Relaxed surfaces of CdBe4Te5 (C2)

Miller indices refer to the conventional cell with roughly a = 12.9 Å, b = 5.8 Å, c = 13.2 Å, beta = 90.3°. A slab's termination, or an adsorbate's site, needn't be the most stable one. Unless it was free, the lattice is the bulk crystal's, which may come from another functional.

A (21-1) slab (48 Be, 12 Cd and 60 Te atoms), relaxed in r2SCAN+rVV10 with the first 40 atoms held:
120
Lattice="14.3492 0 0 4.569 16.708 0 0 0 25.0435" pbc="T T F"
Te 7.246 9.891 11.274
Cd 2.393 0.873 11.406
Be 9.517 0.877 11.393
Te 9.499 3.357 11.404
Be 4.909 4.127 11.42
Be 11.789 4.243 11.425
Te 11.75 6.723 11.404
Be 7.278 7.447 11.381
Te 14.109 10.108 11.398
Be 9.501 10.834 11.393
Te 9.459 13.314 11.41
Te 16.25 13.429 11.409
Cd 4.564 14.229 11.443
Be 11.768 14.193 11.417
Te 11.797 16.67 11.368
Te 14.032 0.286 11.477
Te 5.04 6.535 11.459
Be 14.024 7.649 11.459
Be 16.419 11.006 11.465
Te 2.51 3.625 11.727
Te 6.133 3.229 13.316
Te 10.638 0.061 13.446
Be 6.165 0.785 13.423
Te 12.996 3.447 13.44
Be 8.388 4.173 13.435
Te 10.684 10.008 13.41
Cd 5.85 10.92 13.448
Be 12.973 10.924 13.435
Te 12.956 13.404 13.446
Be 12.911 0.987 13.501
Be 15.306 4.344 13.507
Te 8.346 6.652 13.452
Te 15.138 6.767 13.451
Be 10.655 7.532 13.459
Cd 3.451 7.568 13.485
Te 3.14 10.333 13.519
Be 8.365 14.173 13.462
Be 15.245 14.29 13.467
Te 8.496 16.581 13.501
Te 5.967 13.672 13.769
Te 4.987 6.549 6.923
Te 2.651 3.334 7.005
Te 16.097 13.766 7.093
Te 7.065 9.982 7.248
Te 13.716 10.025 7.151
Te 9.436 13.309 7.23
Te 9.352 3.339 7.272
Te 11.623 6.683 7.252
Te 11.73 16.684 7.26
Te 14.339 0.521 7.355
Be 4.663 4.338 7.746
Be 2.221 1.164 7.846
Be 6.897 7.66 7.802
Be 13.643 7.77 7.842
Cd 16.148 11.112 7.751
Cd 4.276 14.541 7.756
Be 9.193 1.04 7.895
Be 11.392 4.4 7.885
Be 9.142 11.022 7.874
Be 11.468 14.38 7.869
Cd 3.628 7.492 9.195
Te 8.33 16.606 9.16
Be 6.056 0.776 9.305
Cd 1.23 4.174 9.272
Be 10.626 7.495 9.342
Be 6.035 10.801 9.327
Be 12.923 10.849 9.324
Te 6.123 13.236 9.332
Be 8.38 14.127 9.292
Be 15.205 14.28 9.311
Te 10.711 0.036 9.418
Be 13.008 0.975 9.372
Te 6.002 3.261 9.4
Te 12.874 3.39 9.422
Be 8.325 4.123 9.36
Te 8.347 6.599 9.378
Te 15.212 6.944 9.403
Te 10.631 9.977 9.415
Te 12.924 13.337 9.418
Te 3.625 10.26 9.618
Te 9.575 3.353 15.403
Te 11.842 6.729 15.442
Te 14.121 10.091 15.416
Te 9.577 13.278 15.398
Te 16.495 13.464 15.449
Te 7.247 0.009 15.474
Te 14.112 0.082 15.472
Be 9.541 0.872 15.508
Te 2.137 3.602 15.536
Be 11.863 4.253 15.482
Be 14.123 7.616 15.513
Be 9.625 10.827 15.513
Be 11.839 14.217 15.501
Be 7.267 7.527 15.608
Te 7.352 9.946 15.621
Be 16.389 10.997 15.588
Cd 4.911 4.153 15.708
Be 4.474 14.358 15.674
Cd 2.49 0.833 15.752
Te 4.857 6.941 15.854
Be 12.658 1.176 16.989
Be 14.941 4.542 17.032
Be 2.992 7.843 17.045
Be 10.411 7.798 16.996
Be 12.691 11.158 16.972
Be 14.988 14.536 16.952
Be 8.231 4.405 17.053
Be 5.949 1.113 17.17
Cd 5.431 11.158 17.19
Cd 7.938 14.518 17.252
Te 10.605 0.124 17.589
Te 12.878 3.486 17.581
Te 8.397 6.709 17.63
Te 15.231 6.842 17.554
Te 10.67 10.093 17.616
Te 12.938 13.463 17.56
Te 2.942 10.116 17.676
Te 5.356 13.813 17.878
Te 6.358 3.3 17.974
Te 3.928 0.352 18.128

A (301) slab (48 Be, 12 Cd and 60 Te atoms), relaxed in r2SCAN+rVV10:
120
Lattice="5.7991 0 0 0 41.301 0 0 0 25.132" pbc="T T F"
Te 3.073 39.831 6.672
Te 3.295 10.486 7.089
Te 2.803 27.263 7.174
Te 2.679 34.962 7.203
Te 2.8 2.469 7.329
Te 2.776 22.426 7.36
Te 2.847 31.119 7.389
Te 2.776 6.44 7.476
Te 2.894 14.623 7.504
Te 2.818 18.57 7.581
Cd 3.97 37.375 7.58
Be 4.002 0.45 7.741
Cd 4.005 24.858 7.79
Be 3.947 4.436 8.036
Be 4.029 8.403 8.011
Be 4.087 12.591 7.961
Be 4.016 29.14 7.965
Be 3.974 33.122 7.954
Be 3.993 20.553 8.12
Be 4.004 16.607 8.181
Cd 1.614 39.486 9.054
Te 5.767 0.434 9.346
Cd 1.642 10.402 9.328
Be 1.585 27.108 9.286
Be 1.465 2.376 9.389
Te 0.14 12.729 9.403
Te 0.469 24.878 9.379
Be 1.473 31.118 9.421
Be 1.52 35.078 9.352
Te 0.008 4.349 9.542
Be 1.452 6.329 9.547
Be 1.516 14.73 9.542
Be 1.547 22.643 9.457
Te 0.062 29.09 9.486
Te 0.014 33.122 9.481
Te 0.169 37.102 9.483
Be 1.475 18.683 9.636
Te 5.72 8.233 9.662
Te 0.033 16.684 9.702
Te 0.011 20.693 9.651
Te 3.01 27.208 11.275
Te 3.348 39.375 11.283
Be 4.428 0.281 11.396
Te 2.906 2.26 11.423
Te 2.933 35.196 11.398
Be 4.469 37.176 11.421
Be 4.341 4.272 11.542
Cd 4.458 24.839 11.512
Be 4.396 29.198 11.489
Te 2.9 31.17 11.46
Be 4.365 33.171 11.487
Te 2.874 6.26 11.594
Te 2.834 14.774 11.641
Te 2.825 22.574 11.573
Be 4.378 8.214 11.724
Be 4.381 16.676 11.725
Te 2.922 18.67 11.666
Be 4.366 20.665 11.672
Te 2.972 10.173 11.8
Cd 4.447 12.515 11.763
Te 0.072 0.358 13.332
Be 1.478 2.316 13.408
Be 1.482 35.155 13.407
Cd 1.547 39.316 13.369
Te 5.773 4.27 13.538
Be 1.467 31.166 13.46
Te 0.022 33.161 13.466
Te 5.733 37.057 13.491
Be 1.442 6.258 13.59
Be 1.465 18.66 13.645
Be 1.497 22.633 13.643
Cd 1.558 26.992 13.62
Te 5.724 29.257 13.559
Te 0.006 8.27 13.709
Be 1.529 10.249 13.736
Be 1.569 14.655 13.711
Te 0.033 16.635 13.734
Te 0.001 20.661 13.672
Te 0.449 12.456 13.849
Te 0.11 24.623 13.857
Te 2.933 35.147 15.43
Te 2.821 2.297 15.47
Te 2.91 31.138 15.481
Be 4.375 33.149 15.496
Be 4.352 4.201 15.585
Te 2.908 6.182 15.59
Te 3.069 14.729 15.649
Te 2.962 22.741 15.646
Be 4.415 37.101 15.59
Be 4.364 8.154 15.743
Te 2.914 18.709 15.651
Be 4.373 20.713 15.711
Be 4.446 29.188 15.675
Te 3.04 39.102 15.728
Cd 4.541 0.128 15.804
Te 2.867 10.096 15.786
Be 4.42 16.753 15.78
Be 4.484 24.723 15.846
Te 3.369 26.953 15.753
Cd 4.513 12.345 16.078
Be 1.093 31.279 17.012
Be 1.104 35.224 16.951
Be 1.129 2.127 17.121
Be 1.047 6.094 17.096
Be 1.075 18.709 17.178
Be 1.117 22.691 17.167
Be 1.187 39.241 17.171
Cd 1.106 26.973 17.342
Be 1.102 10.081 17.391
Cd 1.07 14.456 17.552
Te 5.717 33.261 17.551
Te 5.793 37.208 17.628
Te 5.675 4.09 17.656
Te 5.747 20.713 17.743
Te 5.7 8.061 17.803
Te 5.676 29.405 17.772
Te 5.578 16.869 17.929
Te 0.395 0.044 18.043
Te 5.702 24.568 17.958
Te 0.173 12 18.46

A (112) slab (24 Be, 6 Cd and 30 Te atoms), relaxed in r2SCAN+rVV10 with the first 20 atoms held:
60
Lattice="7.0559 0 0 -2.1695 16.82 0 0 0 25.2322" pbc="T T F"
Te 1.187 16.528 11.315
Te -1.066 13.394 11.45
Be 1.288 14.114 11.38
Cd 5.908 0.797 11.536
Te 3.654 10.09 11.528
Be -1.067 10.924 11.51
Te 1.318 6.786 11.606
Be 3.647 7.636 11.606
Be 1.273 4.309 11.71
Te 6.046 3.547 11.87
Te 2.521 13.321 13.339
Te 0.122 10.064 13.506
Be 2.463 10.881 13.523
Be 4.799 14.155 13.486
Cd 2.354 0.877 13.623
Te 4.824 6.839 13.638
Be 0.126 7.6 13.61
Te 2.477 3.653 13.716
Be 4.81 4.386 13.77
Te 4.717 16.585 13.917
Te 5.682 3.067 6.89
Te -1.048 13.383 7.33
Te 1.248 16.714 7.28
Te 1.24 7.09 7.409
Te 3.647 10.196 7.392
Be 5.524 0.87 7.768
Cd 0.88 4.39 7.773
Be 1.012 14.421 7.924
Be 3.37 7.945 8.044
Be -1.306 11.127 8.012
Te -2.14 16.63 9.212
Be 2.304 0.654 9.336
Cd 4.83 4.093 9.363
Te 2.537 13.356 9.415
Be 4.872 14.171 9.363
Be 0.172 7.656 9.545
Be 2.522 10.903 9.462
Te 4.861 6.908 9.567
Te 0.181 10.112 9.563
Te 2.257 3.095 9.776
Te -1.173 13.228 15.444
Te 1.284 6.793 15.616
Be 3.614 7.629 15.649
Te 3.599 10.08 15.551
Be -1.084 10.814 15.559
Te 6.021 3.443 15.711
Be 1.274 4.344 15.749
Cd 1.437 14.139 15.835
Be 5.971 0.945 15.929
Te 3.686 0.14 16.032
Be -0.26 7.835 17.084
Be 4.494 4.553 17.162
Be 2.133 11.033 17.198
Be 2.132 1.309 17.354
Cd 4.549 14.546 17.492
Te 4.72 6.858 17.702
Te -0.025 10.111 17.654
Te 2.397 3.629 17.809
Te 0.046 0.412 18.032
Te 2.329 13.108 18.304

A (10-3) slab (40 Be, 10 Cd and 50 Te atoms), relaxed in r2SCAN+rVV10 with the first 20 atoms held:
100
Lattice="5.7991 0 0 0 40.8911 0 0 0 23.2122" pbc="T T F"
Te 2.764 30.833 11.349
Te 2.944 34.776 11.319
Be 1.426 28.786 11.403
Be 1.458 32.88 11.44
Te 2.827 22.731 11.522
Be 1.411 24.766 11.517
Te 2.853 26.784 11.534
Cd 1.432 0.284 11.637
Be 1.405 16.677 11.613
Te 2.853 18.691 11.606
Be 1.405 20.704 11.599
Cd 1.432 37.098 11.575
Te 3.312 39.136 11.606
Te 2.853 10.597 11.678
Be 1.411 12.615 11.696
Te 2.827 14.651 11.69
Be 1.458 4.501 11.773
Be 1.426 8.595 11.809
Te 2.944 2.606 11.893
Te 2.764 6.548 11.863
Te 3.001 6.03 6.927
Te 2.744 2.108 7.01
Te 3.494 10.558 7.314
Te 2.876 34.837 7.298
Te 2.917 26.782 7.446
Te 2.91 30.808 7.355
Te 2.934 38.911 7.362
Te 3.158 15.002 7.465
Te 2.937 18.825 7.533
Te 2.921 22.778 7.475
Be 1.814 0.069 7.82
Be 1.88 4.159 7.832
Cd 1.906 8.384 7.834
Cd 1.853 12.651 7.932
Be 1.792 36.882 7.918
Be 1.78 28.801 7.998
Be 1.775 32.82 7.961
Be 1.831 16.828 8.149
Be 1.784 20.801 8.138
Be 1.785 24.782 8.057
Te 5.779 -0.001 9.277
Be 4.309 34.836 9.291
Te 5.646 36.888 9.27
Cd 4.219 2.318 9.391
Cd 4.225 6.425 9.433
Be 4.289 30.823 9.397
Be 4.355 38.94 9.354
Be 4.289 22.75 9.52
Te 5.723 24.767 9.532
Be 4.285 26.767 9.489
Te 5.7 28.792 9.465
Te 5.724 32.838 9.47
Te 0.33 4.361 9.619
Be 4.322 10.64 9.62
Be 4.275 14.746 9.638
Te 5.765 16.729 9.648
Be 4.296 18.731 9.583
Te 5.721 20.745 9.617
Te 0.015 8.711 9.811
Te 5.645 12.693 9.798
Te 5.645 24.689 13.414
Te 0.015 28.671 13.401
Te 5.721 16.637 13.595
Be 4.296 18.65 13.629
Te 5.765 20.653 13.565
Be 4.275 22.635 13.574
Be 4.322 26.741 13.592
Te 0.33 33.021 13.593
Te 5.724 4.543 13.742
Te 5.7 8.59 13.747
Be 4.285 10.614 13.723
Te 5.723 12.614 13.68
Be 4.289 14.631 13.692
Be 4.289 6.558 13.815
Cd 4.225 30.957 13.779
Cd 4.219 35.063 13.821
Te 5.646 0.494 13.942
Be 4.309 2.546 13.921
Te 5.779 37.383 13.935
Be 4.355 39.332 13.858
Be 1.784 16.58 15.074
Be 1.831 20.553 15.063
Be 1.78 8.58 15.214
Be 1.785 12.6 15.156
Be 1.792 0.499 15.294
Be 1.775 4.561 15.252
Cd 1.853 24.73 15.28
Cd 1.906 28.997 15.378
Be 1.88 33.223 15.38
Be 1.814 37.312 15.393
Te 2.921 14.604 15.737
Te 2.937 18.556 15.679
Te 3.158 22.38 15.747
Te 2.917 10.6 15.766
Te 2.876 2.544 15.914
Te 2.91 6.573 15.858
Te 3.494 26.823 15.898
Te 2.934 39.362 15.85
Te 2.744 35.273 16.202
Te 3.001 31.352 16.285
